Relaxed structures from a DFT study of an adlayer of CH3C on Ru(0001)

They can include metastable forms and reference structures, such as a clean host or a free molecule. Learned potentials proposed many of the starting structures, and made any amorphous part.

A slab (C12H18Ru64), relaxed in rev-vdW-DF2 with the first 32 atoms held:
94
Lattice="10.8425 0 0 -5.4212 9.3898 0 0 0 25" pbc="T T F"
Ru 0 1.565 6
Ru 2.711 1.565 6
Ru 5.421 1.565 6
Ru 8.132 1.565 6
Ru -1.355 3.912 6
Ru 1.355 3.912 6
Ru 4.066 3.912 6
Ru 6.777 3.912 6
Ru -2.711 6.26 6
Ru 0 6.26 6
Ru 2.711 6.26 6
Ru 5.421 6.26 6
Ru -4.066 8.607 6
Ru -1.355 8.607 6
Ru 1.355 8.607 6
Ru 4.066 8.607 6
Ru 1.355 0.783 8.138
Ru 4.066 0.783 8.138
Ru 6.777 0.783 8.138
Ru 9.487 0.783 8.138
Ru 0 3.13 8.138
Ru 2.711 3.13 8.138
Ru 5.421 3.13 8.138
Ru 8.132 3.13 8.138
Ru -1.355 5.477 8.138
Ru 1.355 5.477 8.138
Ru 4.066 5.477 8.138
Ru 6.777 5.477 8.138
Ru -2.711 7.825 8.138
Ru 0 7.825 8.138
Ru 2.711 7.825 8.138
Ru 5.421 7.825 8.138
Ru -1.359 3.917 10.232
Ru 4.077 3.919 10.238
Ru -4.063 8.597 10.233
Ru 4.081 8.603 10.233
Ru -0.005 1.564 10.275
Ru 2.707 1.554 10.278
Ru 5.428 1.573 10.252
Ru 8.133 1.571 10.252
Ru 1.37 3.923 10.275
Ru 6.792 3.9 10.273
Ru 0.001 6.249 10.254
Ru 2.725 6.248 10.263
Ru -2.703 6.254 10.276
Ru 5.41 6.266 10.29
Ru -1.371 8.607 10.259
Ru 1.372 8.603 10.267
Ru 4.139 0.753 12.318
Ru 6.773 5.458 12.316
Ru -0.044 7.839 12.315
Ru 9.466 0.716 12.4
Ru 6.71 0.759 12.394
Ru 5.446 3.113 12.384
Ru -1.341 5.524 12.396
Ru 1.319 5.517 12.399
Ru -2.652 7.796 12.394
Ru 2.749 7.841 12.384
Ru 5.402 7.831 12.402
Ru 1.333 0.828 12.478
Ru 0.074 3.137 12.482
Ru 2.691 3.066 12.483
Ru 8.136 3.127 12.492
Ru 4.065 5.474 12.502
C 8.083 1.456 13.675
C 4.147 3.831 13.726
C -1.327 4.006 13.721
C 2.637 6.341 13.692
C -4.04 8.548 13.669
C 1.363 2.339 13.857
C 8.049 1.255 15.161
C 4.415 3.71 15.195
C -1.358 4.278 15.194
C 2.455 6.459 15.173
C -4.038 8.346 15.155
C 1.37 2.315 15.343
H 7.611 0.274 15.407
H -4.014 7.271 15.402
H 1.744 7.269 15.407
H 4.61 2.659 15.47
H 5.302 4.305 15.474
H -2.325 4.72 15.487
H -0.564 4.991 15.475
H 9.065 1.28 15.593
H 2.045 5.53 15.606
H -4.945 8.779 15.613
H -3.157 8.821 15.62
H 0.489 1.78 15.736
H 2.268 1.805 15.729
H 7.445 2.036 15.654
H 3.413 6.679 15.677
H 1.353 3.335 15.763
H -1.212 3.362 15.787
H 3.569 4.064 15.804

A slab (C12H18Ru64), relaxed in rev-vdW-DF2 with the first 32 atoms held:
94
Lattice="10.8425 0 0 -5.4212 9.3898 0 0 0 25" pbc="T T F"
Ru 0 1.565 6
Ru 2.711 1.565 6
Ru 5.421 1.565 6
Ru 8.132 1.565 6
Ru -1.355 3.912 6
Ru 1.355 3.912 6
Ru 4.066 3.912 6
Ru 6.777 3.912 6
Ru -2.711 6.26 6
Ru 0 6.26 6
Ru 2.711 6.26 6
Ru 5.421 6.26 6
Ru -4.066 8.607 6
Ru -1.355 8.607 6
Ru 1.355 8.607 6
Ru 4.066 8.607 6
Ru 1.355 0.783 8.138
Ru 4.066 0.783 8.138
Ru 6.777 0.783 8.138
Ru 9.487 0.783 8.138
Ru 0 3.13 8.138
Ru 2.711 3.13 8.138
Ru 5.421 3.13 8.138
Ru 8.132 3.13 8.138
Ru -1.355 5.477 8.138
Ru 1.355 5.477 8.138
Ru 4.066 5.477 8.138
Ru 6.777 5.477 8.138
Ru -2.711 7.825 8.138
Ru 0 7.825 8.138
Ru 2.711 7.825 8.138
Ru 5.421 7.825 8.138
Ru 1.362 3.919 10.207
Ru 6.783 3.919 10.207
Ru -1.351 8.608 10.248
Ru 4.07 8.608 10.248
Ru 0.012 1.567 10.256
Ru 2.704 1.568 10.263
Ru 5.433 1.567 10.257
Ru 8.124 1.568 10.263
Ru -1.348 3.908 10.284
Ru 4.073 3.908 10.284
Ru -2.734 6.256 10.272
Ru 0.03 6.255 10.268
Ru 2.687 6.256 10.272
Ru 5.451 6.255 10.268
Ru -4.058 8.605 10.258
Ru 1.364 8.605 10.258
Ru -1.352 5.555 12.315
Ru 4.07 5.555 12.315
Ru 1.353 0.764 12.411
Ru 6.774 0.764 12.411
Ru 4.072 0.866 12.386
Ru 9.493 0.865 12.385
Ru 1.353 5.492 12.405
Ru 6.775 5.493 12.405
Ru -2.653 7.781 12.398
Ru -0.051 7.785 12.395
Ru 2.769 7.781 12.399
Ru 5.37 7.785 12.396
Ru -0.015 3.091 12.478
Ru 2.736 3.098 12.475
Ru 5.406 3.091 12.477
Ru 8.158 3.098 12.475
C -4.059 8.565 13.634
C 1.362 8.565 13.634
C 1.36 3.953 13.719
C 6.782 3.954 13.718
C 4.067 2.34 13.819
C 9.488 2.34 13.819
C -4.057 8.493 15.133
C 1.36 8.494 15.133
C 1.356 4.185 15.196
C 6.78 4.187 15.195
C 4.067 2.189 15.299
C 9.488 2.186 15.299
H 0.461 4.752 15.504
H 2.246 4.759 15.508
H 5.886 4.756 15.503
H 7.671 4.76 15.506
H -4.065 7.445 15.474
H 1.368 7.445 15.474
H -3.157 8.978 15.549
H 0.46 8.978 15.549
H -0.463 1.633 15.641
H 3.175 1.638 15.643
H 4.959 1.636 15.642
H 8.595 1.637 15.642
H -4.948 8.991 15.552
H 2.252 8.992 15.552
H 1.359 3.23 15.75
H -1.352 3.168 15.804
H 4.068 3.171 15.803
H 6.781 3.233 15.751

A slab (C14H21Ru64), relaxed in rev-vdW-DF2 with the first 32 atoms held:
99
Lattice="10.8425 0 0 -5.4212 9.3898 0 0 0 25" pbc="T T F"
Ru 0 1.565 6
Ru 2.711 1.565 6
Ru 5.421 1.565 6
Ru 8.132 1.565 6
Ru -1.355 3.912 6
Ru 1.355 3.912 6
Ru 4.066 3.912 6
Ru 6.777 3.912 6
Ru -2.711 6.26 6
Ru 0 6.26 6
Ru 2.711 6.26 6
Ru 5.421 6.26 6
Ru -4.066 8.607 6
Ru -1.355 8.607 6
Ru 1.355 8.607 6
Ru 4.066 8.607 6
Ru 1.355 0.783 8.138
Ru 4.066 0.783 8.138
Ru 6.777 0.783 8.138
Ru 9.487 0.783 8.138
Ru 0 3.13 8.138
Ru 2.711 3.13 8.138
Ru 5.421 3.13 8.138
Ru 8.132 3.13 8.138
Ru -1.355 5.477 8.138
Ru 1.355 5.477 8.138
Ru 4.066 5.477 8.138
Ru 6.777 5.477 8.138
Ru -2.711 7.825 8.138
Ru 0 7.825 8.138
Ru 2.711 7.825 8.138
Ru 5.421 7.825 8.138
Ru 2.715 1.563 10.211
Ru 8.136 1.576 10.208
Ru -0.008 6.251 10.208
Ru 5.437 6.251 10.208
Ru 0.01 1.556 10.285
Ru 5.425 1.556 10.284
Ru -1.355 3.912 10.27
Ru 1.368 3.908 10.285
Ru 4.056 3.913 10.28
Ru 6.782 3.907 10.269
Ru -2.704 6.257 10.269
Ru 2.717 6.255 10.267
Ru -4.072 8.615 10.28
Ru -1.346 8.608 10.284
Ru 1.352 8.609 10.265
Ru 4.074 8.604 10.267
Ru -0.03 3.147 12.326
Ru 5.447 3.149 12.323
Ru -2.714 7.793 12.323
Ru 2.709 7.826 12.315
Ru 8.131 3.187 12.388
Ru -1.406 5.449 12.388
Ru 6.825 5.449 12.383
Ru 1.313 0.759 12.483
Ru 4.108 0.758 12.475
Ru 6.733 0.752 12.476
Ru 9.531 0.752 12.47
Ru 2.709 3.178 12.483
Ru 1.403 5.455 12.469
Ru 4.02 5.454 12.478
Ru 0.004 7.877 12.475
Ru 5.419 7.875 12.478
C 8.136 1.621 13.701
C -0.048 6.229 13.701
C 5.475 6.228 13.706
C 2.716 1.562 13.758
C 2.71 4.713 13.863
C 0.019 9.379 13.862
C 5.407 9.38 13.863
C 2.716 1.563 15.247
C 8.136 1.91 15.171
C -0.304 6.083 15.169
C 5.726 6.08 15.175
C 2.706 4.791 15.347
C 0.084 9.341 15.347
C 5.341 9.341 15.347
H 7.247 2.497 15.456
H 9.025 2.497 15.457
H -0.37 5.019 15.454
H 5.783 5.016 15.46
H -1.257 6.561 15.451
H 6.682 6.551 15.461
H 2.717 0.536 15.647
H 1.826 2.076 15.646
H 3.605 2.078 15.646
H 2.703 5.844 15.679
H 0.995 8.813 15.679
H 4.43 8.814 15.68
H -0.104 0.964 15.781
H 5.531 0.963 15.781
H 8.136 0.983 15.769
H 1.816 4.304 15.778
H 3.594 4.308 15.783
H 0.497 6.545 15.771
H 4.925 6.548 15.774
H -4.636 8.813 15.778
H -0.782 8.813 15.78

A slab (C14H21Ru64), relaxed in rev-vdW-DF2 with the first 32 atoms held:
99
Lattice="10.8425 0 0 -5.4212 9.3898 0 0 0 25" pbc="T T F"
Ru 0 1.565 6
Ru 2.711 1.565 6
Ru 5.421 1.565 6
Ru 8.132 1.565 6
Ru -1.355 3.912 6
Ru 1.355 3.912 6
Ru 4.066 3.912 6
Ru 6.777 3.912 6
Ru -2.711 6.26 6
Ru 0 6.26 6
Ru 2.711 6.26 6
Ru 5.421 6.26 6
Ru -4.066 8.607 6
Ru -1.355 8.607 6
Ru 1.355 8.607 6
Ru 4.066 8.607 6
Ru 1.355 0.783 8.138
Ru 4.066 0.783 8.138
Ru 6.777 0.783 8.138
Ru 9.487 0.783 8.138
Ru 0 3.13 8.138
Ru 2.711 3.13 8.138
Ru 5.421 3.13 8.138
Ru 8.132 3.13 8.138
Ru -1.355 5.477 8.138
Ru 1.355 5.477 8.138
Ru 4.066 5.477 8.138
Ru 6.777 5.477 8.138
Ru -2.711 7.825 8.138
Ru 0 7.825 8.138
Ru 2.711 7.825 8.138
Ru 5.421 7.825 8.138
Ru -0.006 1.572 10.231
Ru 2.715 1.563 10.242
Ru 5.441 1.573 10.231
Ru 4.081 3.909 10.249
Ru 0.005 6.272 10.209
Ru 5.428 6.272 10.208
Ru 8.136 1.568 10.252
Ru -1.34 3.915 10.264
Ru 1.349 3.908 10.255
Ru 6.767 3.917 10.271
Ru -2.706 6.262 10.255
Ru 2.718 6.262 10.275
Ru -4.076 8.599 10.276
Ru -1.339 8.599 10.27
Ru 1.334 8.607 10.26
Ru 4.095 8.606 10.255
Ru 2.715 7.903 12.315
Ru 6.818 0.734 12.389
Ru 9.453 0.738 12.387
Ru 0.001 3.1 12.407
Ru 5.418 3.102 12.411
Ru 2.715 3.22 12.367
Ru 8.139 3.21 12.397
Ru 0.032 7.814 12.408
Ru 5.386 7.81 12.408
Ru -2.707 7.922 12.396
Ru 1.393 0.756 12.461
Ru 4.037 0.754 12.461
Ru 1.386 5.435 12.467
Ru 4.046 5.43 12.47
Ru -1.377 5.451 12.468
Ru 6.806 5.456 12.47
C -0.037 1.543 13.678
C 5.471 1.541 13.678
C 0.022 6.281 13.718
C 5.41 6.281 13.722
C 2.716 0.004 13.817
C -2.709 4.71 13.815
C 2.715 4.66 13.813
C -0.213 1.543 15.164
C 5.65 1.535 15.165
C 0.044 6.465 15.2
C 5.386 6.466 15.204
C 2.712 4.473 15.289
C 8.133 4.593 15.299
C -2.708 9.332 15.303
H -1.165 2.021 15.447
H 6.617 1.984 15.446
H -0.861 6.989 15.55
H 0.923 7.055 15.511
H 4.504 7.054 15.514
H -0.227 0.512 15.558
H 5.634 0.504 15.558
H 1.817 3.916 15.614
H 3.6 3.905 15.615
H 6.289 6.992 15.554
H 2.725 0.956 15.74
H 0.609 2.084 15.665
H 4.845 2.101 15.668
H -1.814 4.061 15.66
H 7.243 4.051 15.658
H 0.085 5.494 15.722
H 5.347 5.494 15.726
H -3.606 8.819 15.685
H -1.823 8.797 15.687
H 2.718 5.438 15.825
H -2.716 5.589 15.775

A slab (C14H21Ru64), relaxed in rev-vdW-DF2 with the first 32 atoms held:
99
Lattice="10.8425 0 0 -5.4212 9.3898 0 0 0 25" pbc="T T F"
Ru 0 1.565 6
Ru 2.711 1.565 6
Ru 5.421 1.565 6
Ru 8.132 1.565 6
Ru -1.355 3.912 6
Ru 1.355 3.912 6
Ru 4.066 3.912 6
Ru 6.777 3.912 6
Ru -2.711 6.26 6
Ru 0 6.26 6
Ru 2.711 6.26 6
Ru 5.421 6.26 6
Ru -4.066 8.607 6
Ru -1.355 8.607 6
Ru 1.355 8.607 6
Ru 4.066 8.607 6
Ru 1.355 0.783 8.138
Ru 4.066 0.783 8.138
Ru 6.777 0.783 8.138
Ru 9.487 0.783 8.138
Ru 0 3.13 8.138
Ru 2.711 3.13 8.138
Ru 5.421 3.13 8.138
Ru 8.132 3.13 8.138
Ru -1.355 5.477 8.138
Ru 1.355 5.477 8.138
Ru 4.066 5.477 8.138
Ru 6.777 5.477 8.138
Ru -2.711 7.825 8.138
Ru 0 7.825 8.138
Ru 2.711 7.825 8.138
Ru 5.421 7.825 8.138
Ru 8.118 1.568 10.222
Ru 1.355 3.917 10.222
Ru 6.789 3.914 10.235
Ru 0.019 6.268 10.244
Ru -4.042 8.609 10.23
Ru -1.351 8.611 10.244
Ru 1.348 8.612 10.228
Ru 0.016 1.565 10.251
Ru 2.69 1.567 10.291
Ru 5.433 1.556 10.278
Ru -1.346 3.904 10.279
Ru 4.073 3.912 10.254
Ru 5.434 6.246 10.262
Ru -2.727 6.265 10.264
Ru 2.707 6.257 10.268
Ru 4.077 8.613 10.264
Ru -1.345 5.522 12.309
Ru 6.821 0.772 12.399
Ru 9.449 0.843 12.368
Ru 4.052 0.857 12.408
Ru 8.132 3.091 12.389
Ru 1.325 5.474 12.389
Ru 6.805 5.476 12.403
Ru 4.055 5.568 12.382
Ru -2.659 7.788 12.388
Ru -0.027 7.784 12.39
Ru 1.316 0.733 12.522
Ru 0.025 3.115 12.471
Ru 2.763 3.136 12.482
Ru 5.4 3.092 12.47
Ru 2.761 7.796 12.472
Ru 5.418 7.752 12.48
C -0.127 1.551 13.741
C 6.823 3.917 13.683
C 1.377 3.997 13.728
C -3.988 8.498 13.734
C 1.336 8.597 13.673
C 4.064 2.347 13.818
C 4.082 7.019 13.823
C -0.439 1.468 15.203
C 6.986 3.969 15.17
C 1.338 4.199 15.206
C -3.712 8.312 15.194
C 1.177 8.629 15.161
C 4.063 2.244 15.302
C 4.103 6.903 15.306
H 9.832 0.55 15.423
H 7.888 4.54 15.448
H -3.541 7.247 15.424
H 0.208 9.071 15.445
H -1.058 2.326 15.511
H 0.39 4.671 15.514
H 2.167 4.847 15.531
H -2.806 8.868 15.491
H 7.08 2.952 15.593
H 4.966 6.306 15.646
H 1.214 7.609 15.582
H 1.98 9.223 15.634
H 3.178 1.689 15.661
H 4.963 1.723 15.67
H 6.114 4.448 15.651
H 3.187 6.426 15.69
H 0.469 1.453 15.829
H 4.043 3.244 15.77
H 1.443 3.25 15.754
H 4.175 7.893 15.79
H -4.545 8.661 15.824

A slab (C14H21Ru64), relaxed in rev-vdW-DF2 with the first 32 atoms held:
99
Lattice="10.8425 0 0 -5.4212 9.3898 0 0 0 25" pbc="T T F"
Ru 0 1.565 6
Ru 2.711 1.565 6
Ru 5.421 1.565 6
Ru 8.132 1.565 6
Ru -1.355 3.912 6
Ru 1.355 3.912 6
Ru 4.066 3.912 6
Ru 6.777 3.912 6
Ru -2.711 6.26 6
Ru 0 6.26 6
Ru 2.711 6.26 6
Ru 5.421 6.26 6
Ru -4.066 8.607 6
Ru -1.355 8.607 6
Ru 1.355 8.607 6
Ru 4.066 8.607 6
Ru 1.355 0.783 8.138
Ru 4.066 0.783 8.138
Ru 6.777 0.783 8.138
Ru 9.487 0.783 8.138
Ru 0 3.13 8.138
Ru 2.711 3.13 8.138
Ru 5.421 3.13 8.138
Ru 8.132 3.13 8.138
Ru -1.355 5.477 8.138
Ru 1.355 5.477 8.138
Ru 4.066 5.477 8.138
Ru 6.777 5.477 8.138
Ru -2.711 7.825 8.138
Ru 0 7.825 8.138
Ru 2.711 7.825 8.138
Ru 5.421 7.825 8.138
Ru 2.706 1.567 10.235
Ru 8.141 1.556 10.209
Ru 2.695 6.244 10.245
Ru 0.013 6.257 10.209
Ru 5.432 6.254 10.243
Ru 4.072 8.628 10.245
Ru 0.004 1.553 10.271
Ru 5.43 1.571 10.263
Ru -1.35 3.909 10.287
Ru 1.368 3.914 10.271
Ru 4.069 3.907 10.262
Ru 6.785 3.902 10.262
Ru -2.697 6.258 10.262
Ru -4.06 8.607 10.261
Ru -1.356 8.597 10.263
Ru 1.351 8.61 10.28
Ru 0.062 3.094 12.321
Ru 2.774 7.789 12.306
Ru 9.503 0.769 12.391
Ru 5.435 3.159 12.411
Ru 6.857 5.431 12.391
Ru 1.375 5.47 12.391
Ru 4.045 5.552 12.365
Ru -2.729 7.798 12.41
Ru 5.346 7.806 12.365
Ru 1.344 0.775 12.497
Ru 4.12 0.751 12.484
Ru 6.736 0.773 12.481
Ru 2.711 3.144 12.497
Ru 8.13 3.165 12.476
Ru -1.386 5.462 12.476
Ru -0.012 7.864 12.482
C 8.197 1.547 13.715
C 4.147 4.045 13.674
C 0.048 6.212 13.717
C -4.139 8.471 13.674
C 2.697 1.572 13.779
C -2.702 4.69 13.824
C 0.01 9.385 13.855
C 4.312 4.332 15.139
C -4.299 8.186 15.14
C 8.432 1.429 15.189
C 0.269 6.069 15.19
C 2.618 1.615 15.268
C 8.037 4.749 15.307
H 4.862 5.278 15.274
H 5.991 7.242 15.279
C 0.026 9.377 15.341
H 8.508 0.371 15.494
H 9.372 1.932 15.475
H 0.309 5.004 15.476
H 1.221 6.536 15.495
H 1.688 2.122 15.586
H 3.334 4.437 15.639
H -4.868 8.985 15.644
H 2.619 0.61 15.706
H 5.441 1.013 15.746
H 3.463 2.154 15.711
H 4.888 3.545 15.658
H 7.125 4.243 15.664
H -2.835 5.791 15.666
H -3.327 8.072 15.652
H -0.857 8.854 15.746
H 0.923 8.87 15.729
H 7.612 1.89 15.767
H -1.943 4.256 15.786
H -0.543 6.544 15.768

A slab (C16H24Ru64), relaxed in rev-vdW-DF2 with the first 32 atoms held:
104
Lattice="10.8425 0 0 -5.4212 9.3898 0 0 0 25" pbc="T T F"
Ru 0 1.565 6
Ru 2.711 1.565 6
Ru 5.421 1.565 6
Ru 8.132 1.565 6
Ru -1.355 3.912 6
Ru 1.355 3.912 6
Ru 4.066 3.912 6
Ru 6.777 3.912 6
Ru -2.711 6.26 6
Ru 0 6.26 6
Ru 2.711 6.26 6
Ru 5.421 6.26 6
Ru -4.066 8.607 6
Ru -1.355 8.607 6
Ru 1.355 8.607 6
Ru 4.066 8.607 6
Ru 1.355 0.783 8.138
Ru 4.066 0.783 8.138
Ru 6.777 0.783 8.138
Ru 9.487 0.783 8.138
Ru 0 3.13 8.138
Ru 2.711 3.13 8.138
Ru 5.421 3.13 8.138
Ru 8.132 3.13 8.138
Ru -1.355 5.477 8.138
Ru 1.355 5.477 8.138
Ru 4.066 5.477 8.138
Ru 6.777 5.477 8.138
Ru -2.711 7.825 8.138
Ru 0 7.825 8.138
Ru 2.711 7.825 8.138
Ru 5.421 7.825 8.138
Ru -1.352 3.917 10.249
Ru 1.361 3.931 10.209
Ru 4.069 3.917 10.249
Ru 6.782 3.931 10.208
Ru -4.06 8.626 10.209
Ru -1.352 8.612 10.249
Ru 1.361 8.626 10.208
Ru 4.07 8.612 10.249
Ru 0.017 1.561 10.258
Ru 2.701 1.561 10.264
Ru 5.438 1.561 10.258
Ru 8.122 1.561 10.264
Ru -2.72 6.256 10.264
Ru 0.017 6.255 10.258
Ru 2.701 6.256 10.264
Ru 5.438 6.256 10.258
Ru 1.353 0.744 12.406
Ru 6.774 0.744 12.407
Ru 4.072 0.874 12.389
Ru 9.493 0.874 12.389
Ru 1.353 5.44 12.407
Ru 6.774 5.44 12.407
Ru -1.35 5.568 12.39
Ru 4.072 5.569 12.39
Ru -0.025 3.098 12.457
Ru 2.74 3.099 12.459
Ru 5.396 3.098 12.456
Ru 8.161 3.1 12.459
Ru -2.681 7.794 12.459
Ru -0.025 7.793 12.456
Ru 2.74 7.794 12.458
Ru 5.396 7.793 12.456
C 1.359 3.919 13.72
C 6.779 3.92 13.72
C -4.063 8.614 13.72
C 1.358 8.614 13.72
C -1.353 2.358 13.81
C 4.069 2.355 13.81
C -1.352 7.051 13.809
C 4.069 7.052 13.81
C 1.36 4.047 15.207
C 6.774 4.052 15.206
C -4.065 8.744 15.206
C 1.357 8.741 15.206
C 4.071 2.225 15.291
C 9.487 2.233 15.293
C -1.353 6.923 15.291
C 4.067 6.926 15.292
H 3.18 1.68 15.647
H 4.963 1.683 15.645
H 8.595 1.691 15.647
H 0.468 4.588 15.562
H 2.253 4.588 15.559
H 5.879 4.591 15.556
H 7.664 4.598 15.56
H -2.244 6.381 15.646
H -0.462 6.38 15.647
H 3.177 6.382 15.647
H 4.96 6.386 15.649
H -4.959 9.283 15.559
H -3.174 9.288 15.56
H 0.463 9.28 15.56
H 2.247 9.284 15.561
H -0.465 1.691 15.651
H 1.361 3.056 15.691
H 6.777 3.063 15.694
H -4.062 7.753 15.692
H 1.358 7.75 15.691
H -1.357 3.222 15.78
H 4.069 3.212 15.784
H -1.353 7.912 15.782
H 4.064 7.915 15.78

A slab (C16H24Ru64), relaxed in rev-vdW-DF2 with the first 32 atoms held:
104
Lattice="10.8425 0 0 -5.4212 9.3898 0 0 0 25" pbc="T T F"
Ru 0 1.565 6
Ru 2.711 1.565 6
Ru 5.421 1.565 6
Ru 8.132 1.565 6
Ru -1.355 3.912 6
Ru 1.355 3.912 6
Ru 4.066 3.912 6
Ru 6.777 3.912 6
Ru -2.711 6.26 6
Ru 0 6.26 6
Ru 2.711 6.26 6
Ru 5.421 6.26 6
Ru -4.066 8.607 6
Ru -1.355 8.607 6
Ru 1.355 8.607 6
Ru 4.066 8.607 6
Ru 1.355 0.783 8.138
Ru 4.066 0.783 8.138
Ru 6.777 0.783 8.138
Ru 9.487 0.783 8.138
Ru 0 3.13 8.138
Ru 2.711 3.13 8.138
Ru 5.421 3.13 8.138
Ru 8.132 3.13 8.138
Ru -1.355 5.477 8.138
Ru 1.355 5.477 8.138
Ru 4.066 5.477 8.138
Ru 6.777 5.477 8.138
Ru -2.711 7.825 8.138
Ru 0 7.825 8.138
Ru 2.711 7.825 8.138
Ru 5.421 7.825 8.138
Ru 2.714 1.563 10.201
Ru 8.136 1.563 10.201
Ru 0.003 6.258 10.201
Ru 5.425 6.258 10.201
Ru 0.006 1.557 10.273
Ru 5.428 1.557 10.273
Ru -1.362 3.916 10.272
Ru 1.365 3.911 10.273
Ru 4.059 3.916 10.272
Ru 6.787 3.911 10.273
Ru -2.704 6.252 10.273
Ru 2.717 6.252 10.273
Ru -4.072 8.611 10.272
Ru -1.345 8.606 10.273
Ru 1.349 8.611 10.272
Ru 4.076 8.606 10.273
Ru -0.003 3.131 12.317
Ru 5.418 3.132 12.317
Ru -2.713 7.826 12.317
Ru 2.708 7.827 12.317
Ru 1.309 0.758 12.468
Ru 4.11 0.757 12.461
Ru 6.731 0.758 12.468
Ru 9.532 0.757 12.461
Ru 2.709 3.183 12.468
Ru 8.13 3.183 12.468
Ru -1.403 5.452 12.468
Ru 1.398 5.452 12.461
Ru 4.019 5.452 12.468
Ru 6.82 5.452 12.461
Ru -0.002 7.878 12.468
Ru 5.419 7.878 12.468
C 2.716 1.563 13.743
C 8.137 1.563 13.743
C 0.003 6.258 13.743
C 5.424 6.258 13.743
C 0.001 0 13.857
C 5.422 0.001 13.857
C 2.708 4.696 13.857
C 8.13 4.696 13.857
C 2.718 1.565 15.23
C 8.141 1.564 15.23
C -0.004 6.26 15.23
C 5.418 6.258 15.23
C 0.005 0.001 15.342
C 5.426 0.002 15.343
C 2.703 4.697 15.343
C 8.125 4.696 15.342
H 2.719 0.54 15.633
H 8.141 0.539 15.632
H 1.832 2.078 15.633
H 3.607 2.078 15.628
H 7.255 2.077 15.633
H 9.03 2.077 15.628
H -0.008 5.235 15.633
H 5.413 5.234 15.632
H -0.893 6.774 15.625
H 0.882 6.772 15.636
H 4.529 6.773 15.625
H 6.304 6.77 15.636
H 0.009 1.025 15.745
H 5.43 1.026 15.744
H -1.832 4.183 15.748
H 1.814 4.185 15.741
H 3.588 4.184 15.749
H 7.236 4.184 15.741
H -2.718 5.72 15.745
H 2.703 5.721 15.745
H -4.527 8.877 15.74
H -0.88 8.88 15.75
H 0.894 8.879 15.741
H 4.541 8.879 15.749

A slab (C16H24Ru64), relaxed in rev-vdW-DF2 with the first 32 atoms held:
104
Lattice="10.8425 0 0 -5.4212 9.3898 0 0 0 25" pbc="T T F"
Ru 0 1.565 6
Ru 2.711 1.565 6
Ru 5.421 1.565 6
Ru 8.132 1.565 6
Ru -1.355 3.912 6
Ru 1.355 3.912 6
Ru 4.066 3.912 6
Ru 6.777 3.912 6
Ru -2.711 6.26 6
Ru 0 6.26 6
Ru 2.711 6.26 6
Ru 5.421 6.26 6
Ru -4.066 8.607 6
Ru -1.355 8.607 6
Ru 1.355 8.607 6
Ru 4.066 8.607 6
Ru 1.355 0.783 8.138
Ru 4.066 0.783 8.138
Ru 6.777 0.783 8.138
Ru 9.487 0.783 8.138
Ru 0 3.13 8.138
Ru 2.711 3.13 8.138
Ru 5.421 3.13 8.138
Ru 8.132 3.13 8.138
Ru -1.355 5.477 8.138
Ru 1.355 5.477 8.138
Ru 4.066 5.477 8.138
Ru 6.777 5.477 8.138
Ru -2.711 7.825 8.138
Ru 0 7.825 8.138
Ru 2.711 7.825 8.138
Ru 5.421 7.825 8.138
Ru 5.402 1.57 10.229
Ru -1.358 3.923 10.222
Ru 1.36 3.913 10.249
Ru 4.082 3.917 10.234
Ru 6.782 3.906 10.25
Ru -2.7 6.267 10.243
Ru -4.063 8.614 10.244
Ru -1.348 8.625 10.202
Ru 4.074 8.621 10.219
Ru -0.023 1.558 10.284
Ru 2.722 1.552 10.271
Ru 8.154 1.564 10.257
Ru -0.002 6.263 10.256
Ru 2.724 6.251 10.254
Ru 5.415 6.263 10.271
Ru 1.37 8.611 10.267
Ru 4.104 0.77 12.394
Ru 6.724 0.837 12.367
Ru 1.337 0.874 12.399
Ru 5.423 3.102 12.38
Ru -1.357 5.443 12.382
Ru 4.062 5.454 12.404
Ru 6.79 5.544 12.385
Ru 1.344 5.568 12.374
Ru -2.726 7.801 12.448
Ru 9.442 0.735 12.538
Ru 0.049 3.131 12.48
Ru 2.686 3.091 12.461
Ru 8.154 3.128 12.455
Ru 2.713 7.748 12.48
Ru 0.04 7.798 12.468
Ru 5.466 7.795 12.468
C 7.972 1.577 13.73
C 4.101 3.899 13.684
C -1.327 3.986 13.734
C -1.342 8.632 13.712
C 1.358 2.341 13.814
C -4.01 7.023 13.804
C 1.363 7.024 13.818
C 4.105 8.52 13.787
C 7.605 1.555 15.183
C 4.256 3.903 15.172
C -1.376 4.118 15.219
C -1.335 8.829 15.193
C 1.364 2.23 15.298
C -3.918 6.857 15.28
C 1.364 6.86 15.295
C 4.175 8.438 15.272
H 7.035 0.643 15.43
H 6.962 2.418 15.42
H 4.917 0.097 15.501
H 5.202 4.385 15.468
H -2.276 9.288 15.536
H 4.265 2.873 15.57
H -2.394 4.364 15.56
H -0.697 4.913 15.567
H 0.462 6.332 15.64
H 2.242 6.284 15.633
H -2.956 6.397 15.555
H 4.315 7.394 15.597
H 0.492 1.655 15.657
H 2.273 1.723 15.659
H -1.069 3.19 15.723
H 3.426 4.444 15.662
H 6.119 6.215 15.673
H -1.222 7.871 15.727
H 5.025 9.027 15.656
H 8.483 1.588 15.848
H 1.33 3.226 15.774
H -3.983 7.826 15.804
H 1.383 7.833 15.817
H 3.266 8.809 15.759
